Relaxed structures from a DFT study of an adlayer of hfac on Ir(111)

They can include metastable forms and reference structures, such as a clean host or a free molecule. Learned potentials proposed many of the starting structures, and made any amorphous part.

A slab (C30F36H6Ir150O12), relaxed in rev-vdW-DF2 with the first 100 atoms held:
234
Lattice="13.643 0 0 -6.8215 11.8152 0 0 0 32.5" pbc="T T F"
Ir 1.364 0.788 6
Ir 4.093 0.788 6
Ir 6.821 0.788 6
Ir 9.55 0.788 6
Ir 12.279 0.788 6
Ir 0 3.151 6
Ir 2.729 3.151 6
Ir 5.457 3.151 6
Ir 8.186 3.151 6
Ir 10.914 3.151 6
Ir -1.364 5.514 6
Ir 1.364 5.514 6
Ir 4.093 5.514 6
Ir 6.822 5.514 6
Ir 9.55 5.514 6
Ir -2.729 7.877 6
Ir 0 7.877 6
Ir 2.729 7.877 6
Ir 5.457 7.877 6
Ir 8.186 7.877 6
Ir -4.093 10.24 6
Ir -1.364 10.24 6
Ir 1.364 10.24 6
Ir 4.093 10.24 6
Ir 6.822 10.24 6
Ir 0 0 8.228
Ir 2.729 0 8.228
Ir 5.457 0 8.228
Ir 8.186 0 8.228
Ir 10.914 0 8.228
Ir -1.364 2.363 8.228
Ir 1.364 2.363 8.228
Ir 4.093 2.363 8.228
Ir 6.822 2.363 8.228
Ir 9.55 2.363 8.228
Ir -2.729 4.726 8.228
Ir 0 4.726 8.228
Ir 2.729 4.726 8.228
Ir 5.457 4.726 8.228
Ir 8.186 4.726 8.228
Ir -4.093 7.089 8.228
Ir -1.364 7.089 8.228
Ir 1.364 7.089 8.228
Ir 4.093 7.089 8.228
Ir 6.821 7.089 8.228
Ir -5.457 9.452 8.228
Ir -2.729 9.452 8.228
Ir 0 9.452 8.228
Ir 2.729 9.452 8.228
Ir 5.457 9.452 8.228
Ir 0 1.575 10.456
Ir 2.729 1.575 10.456
Ir 5.457 1.575 10.456
Ir 8.186 1.575 10.456
Ir 10.914 1.575 10.456
Ir -1.364 3.938 10.456
Ir 1.364 3.938 10.456
Ir 4.093 3.938 10.456
Ir 6.822 3.938 10.456
Ir 9.55 3.938 10.456
Ir -2.729 6.301 10.456
Ir 0 6.301 10.456
Ir 2.729 6.301 10.456
Ir 5.457 6.301 10.456
Ir 8.186 6.301 10.456
Ir -4.093 8.665 10.456
Ir -1.364 8.665 10.456
Ir 1.364 8.665 10.456
Ir 4.093 8.665 10.456
Ir 6.821 8.665 10.456
Ir -5.457 11.027 10.456
Ir -2.729 11.027 10.456
Ir 0 11.027 10.456
Ir 2.729 11.027 10.456
Ir 5.457 11.027 10.456
Ir 1.364 0.788 12.684
Ir 4.093 0.788 12.684
Ir 6.821 0.788 12.684
Ir 9.55 0.788 12.684
Ir 12.279 0.788 12.684
Ir 0 3.151 12.684
Ir 2.729 3.151 12.684
Ir 5.457 3.151 12.684
Ir 8.186 3.151 12.684
Ir 10.914 3.151 12.684
Ir -1.364 5.514 12.684
Ir 1.364 5.514 12.684
Ir 4.093 5.514 12.684
Ir 6.822 5.514 12.684
Ir 9.55 5.514 12.684
Ir -2.729 7.877 12.684
Ir 0 7.877 12.684
Ir 2.729 7.877 12.684
Ir 5.457 7.877 12.684
Ir 8.186 7.877 12.684
Ir -4.093 10.24 12.684
Ir -1.364 10.24 12.684
Ir 1.364 10.24 12.684
Ir 4.093 10.24 12.684
Ir 6.822 10.24 12.684
Ir 9.584 2.341 14.907
Ir 1.369 2.359 14.912
Ir 4.089 2.381 14.891
Ir 6.829 2.354 14.882
Ir -2.725 4.741 14.902
Ir -0.019 4.739 14.93
Ir 2.727 4.742 14.916
Ir 5.464 4.74 14.882
Ir 8.2 4.739 14.87
Ir 1.348 7.104 14.899
Ir 4.089 7.09 14.926
Ir 6.828 7.068 14.922
Ir -2.732 9.447 14.948
Ir 5.444 9.445 14.883
Ir -5.451 9.452 14.879
Ir -0.011 9.453 14.928
Ir -4.1 11.811 14.888
Ir -1.368 11.796 14.887
Ir 1.37 11.803 14.873
Ir 4.093 11.809 14.9
Ir 0.012 0.02 14.952
Ir -1.355 2.363 14.983
Ir -4.088 7.101 14.952
Ir -1.362 7.084 14.961
Ir 2.731 9.452 14.954
Ir 5.453 1.606 17.008
Ir 2.766 1.653 17.047
Ir 6.852 3.941 17.019
Ir 9.504 3.916 17.029
Ir 2.727 6.283 17.049
Ir 6.796 8.66 17.012
Ir 5.432 11.017 17.047
Ir 8.175 1.567 17.103
Ir 1.343 3.936 17.054
Ir -1.385 3.975 17.129
Ir 4.127 3.972 17.086
Ir 8.18 6.278 17.147
Ir -4.098 8.693 17.082
Ir -1.38 8.664 17.136
Ir 1.344 8.692 17.123
Ir 4.108 8.66 17.13
Ir -0.056 11.045 17.053
Ir 0.01 1.596 17.195
Ir 10.91 1.556 17.173
Ir -2.764 6.276 17.205
Ir 5.48 6.309 17.202
Ir -5.516 11.02 17.195
Ir 2.726 11.045 17.153
Ir -2.748 11.093 17.165
Ir 0.067 6.304 17.261
O 3.439 1.431 18.936
C 7.885 0.688 19.014
O 2.391 6.256 19.017
O -0.059 11.708 18.956
C 3.404 0.064 19.112
O 4.436 4.011 19.136
C 1.098 6.716 19.145
O -4.398 9.027 19.053
O -1.828 3.953 19.17
C 1.151 8.29 19.207
O 4.203 8.439 19.249
O -1.18 8.686 19.242
C -5.23 10.068 19.202
C -4.839 11.429 19.15
C 2.273 11.539 19.177
O 0.648 2.316 19.266
C 5.291 6.263 19.331
O 11.023 1.1 19.397
C -2.922 6.109 19.351
O 8.345 6.396 19.38
H 1.315 0.296 19.678
F 6.598 2.555 19.689
H 6.331 6.356 19.726
H -2.141 6.795 19.725
F 6.112 10.552 19.743
H 1.895 10.658 19.695
C -2.5 4.753 19.836
H 2.041 8.584 19.776
C -0.079 8.754 19.827
C 10.212 0.298 19.897
C 4.867 4.912 19.859
C 4.623 7.479 19.914
C 7.661 1.794 20.049
C 9.425 6.544 19.963
F 8.726 2.629 20.118
F 6.882 8.514 20.083
C 7.207 9.83 20.113
F 0.257 4.764 20.179
C 0.586 6.038 20.425
F -2.274 10.304 20.448
F 2.49 3.75 20.519
C -2.784 11.533 20.474
C 0.682 2.191 20.58
F 4.964 0.594 20.862
H 12.582 1.154 20.853
F -0.534 6.619 20.944
F 7.42 1.336 21.287
C 1.807 2.925 21.321
F 10.981 2.886 21.252
C 10.877 4.202 21.275
C 5.158 4.436 21.331
C -0.049 9.18 21.349
C -0.198 1.536 21.38
F 1.502 6.068 21.399
C 9.402 7.167 21.426
F -4.28 8.503 21.442
F 7.45 10.161 21.385
F -3.736 11.494 21.442
C 3.468 11.738 21.434
F 4.996 3.13 21.477
C 4.644 7.786 21.458
F 0.094 10.512 21.457
F 6.448 4.736 21.624
F 9.625 4.514 21.689
F 4.822 9.095 21.653
F 2.741 10.626 21.666
F 2.683 2.068 21.876
F 1.023 8.614 21.945
F 4.713 11.494 21.856
F 3.484 7.445 22.031
F -1.137 8.807 22.029
F 8.327 6.716 22.087
F -3.122 6.832 22.092
F 5.659 7.158 22.069
F 9.776 0.901 22.187
F -1.873 4.677 22.154
F 4.342 5.04 22.211
F 1.3 3.654 22.353
C -0.348 1.564 22.864
F 1.478 0.01 23.325
O 12.275 1.978 23.375
C 0.676 0.935 23.882
F 1.448 1.881 24.459
F -0.025 0.325 24.859

A slab (Ir150), relaxed in rev-vdW-DF2 with the first 100 atoms held:
150
Lattice="13.643 0 0 -6.8215 11.8152 0 0 0 32.5" pbc="T T F"
Ir 1.364 0.788 6
Ir 4.093 0.788 6
Ir 6.821 0.788 6
Ir 9.55 0.788 6
Ir 12.279 0.788 6
Ir 0 3.151 6
Ir 2.729 3.151 6
Ir 5.457 3.151 6
Ir 8.186 3.151 6
Ir 10.914 3.151 6
Ir -1.364 5.514 6
Ir 1.364 5.514 6
Ir 4.093 5.514 6
Ir 6.822 5.514 6
Ir 9.55 5.514 6
Ir -2.729 7.877 6
Ir 0 7.877 6
Ir 2.729 7.877 6
Ir 5.457 7.877 6
Ir 8.186 7.877 6
Ir -4.093 10.24 6
Ir -1.364 10.24 6
Ir 1.364 10.24 6
Ir 4.093 10.24 6
Ir 6.822 10.24 6
Ir 0 0 8.228
Ir 2.729 0 8.228
Ir 5.457 0 8.228
Ir 8.186 0 8.228
Ir 10.914 0 8.228
Ir -1.364 2.363 8.228
Ir 1.364 2.363 8.228
Ir 4.093 2.363 8.228
Ir 6.822 2.363 8.228
Ir 9.55 2.363 8.228
Ir -2.729 4.726 8.228
Ir 0 4.726 8.228
Ir 2.729 4.726 8.228
Ir 5.457 4.726 8.228
Ir 8.186 4.726 8.228
Ir -4.093 7.089 8.228
Ir -1.364 7.089 8.228
Ir 1.364 7.089 8.228
Ir 4.093 7.089 8.228
Ir 6.821 7.089 8.228
Ir -5.457 9.452 8.228
Ir -2.729 9.452 8.228
Ir 0 9.452 8.228
Ir 2.729 9.452 8.228
Ir 5.457 9.452 8.228
Ir 0 1.575 10.456
Ir 2.729 1.575 10.456
Ir 5.457 1.575 10.456
Ir 8.186 1.575 10.456
Ir 10.914 1.575 10.456
Ir -1.364 3.938 10.456
Ir 1.364 3.938 10.456
Ir 4.093 3.938 10.456
Ir 6.822 3.938 10.456
Ir 9.55 3.938 10.456
Ir -2.729 6.301 10.456
Ir 0 6.301 10.456
Ir 2.729 6.301 10.456
Ir 5.457 6.301 10.456
Ir 8.186 6.301 10.456
Ir -4.093 8.665 10.456
Ir -1.364 8.665 10.456
Ir 1.364 8.665 10.456
Ir 4.093 8.665 10.456
Ir 6.821 8.665 10.456
Ir -5.457 11.027 10.456
Ir -2.729 11.027 10.456
Ir 0 11.027 10.456
Ir 2.729 11.027 10.456
Ir 5.457 11.027 10.456
Ir 1.364 0.788 12.684
Ir 4.093 0.788 12.684
Ir 6.821 0.788 12.684
Ir 9.55 0.788 12.684
Ir 12.279 0.788 12.684
Ir 0 3.151 12.684
Ir 2.729 3.151 12.684
Ir 5.457 3.151 12.684
Ir 8.186 3.151 12.684
Ir 10.914 3.151 12.684
Ir -1.364 5.514 12.684
Ir 1.364 5.514 12.684
Ir 4.093 5.514 12.684
Ir 6.822 5.514 12.684
Ir 9.55 5.514 12.684
Ir -2.729 7.877 12.684
Ir 0 7.877 12.684
Ir 2.729 7.877 12.684
Ir 5.457 7.877 12.684
Ir 8.186 7.877 12.684
Ir -4.093 10.24 12.684
Ir -1.364 10.24 12.684
Ir 1.364 10.24 12.684
Ir 4.093 10.24 12.684
Ir 6.822 10.24 12.684
Ir -1.361 2.36 14.905
Ir 1.367 2.36 14.905
Ir 4.096 2.361 14.905
Ir 6.825 2.361 14.905
Ir 9.553 2.361 14.905
Ir -2.725 4.723 14.905
Ir 0.003 4.723 14.905
Ir 2.732 4.723 14.905
Ir 5.46 4.723 14.905
Ir 8.189 4.724 14.905
Ir -4.09 7.087 14.905
Ir -1.361 7.086 14.905
Ir 1.367 7.086 14.905
Ir 4.095 7.086 14.905
Ir 6.825 7.087 14.905
Ir -5.454 9.449 14.905
Ir -2.726 9.45 14.905
Ir 0.003 9.45 14.905
Ir 2.731 9.45 14.905
Ir 5.46 9.45 14.905
Ir -6.819 11.813 14.905
Ir -4.09 11.813 14.904
Ir -1.361 11.813 14.905
Ir 1.367 11.813 14.905
Ir 4.096 11.813 14.905
Ir 0.002 1.573 17.09
Ir 2.73 1.573 17.089
Ir 5.459 1.574 17.089
Ir 8.188 1.574 17.09
Ir 10.916 1.573 17.09
Ir -1.363 3.936 17.09
Ir 1.366 3.936 17.09
Ir 4.095 3.936 17.09
Ir 6.823 3.937 17.09
Ir 9.552 3.937 17.09
Ir -2.727 6.299 17.09
Ir 0.001 6.299 17.09
Ir 2.73 6.299 17.09
Ir 5.459 6.3 17.088
Ir 8.187 6.3 17.09
Ir -4.091 8.663 17.09
Ir -1.363 8.662 17.09
Ir 1.366 8.662 17.09
Ir 4.094 8.662 17.088
Ir 6.823 8.662 17.089
Ir -5.456 11.025 17.088
Ir -2.727 11.025 17.089
Ir 0.001 11.026 17.089
Ir 2.73 11.025 17.09
Ir 5.459 11.025 17.089
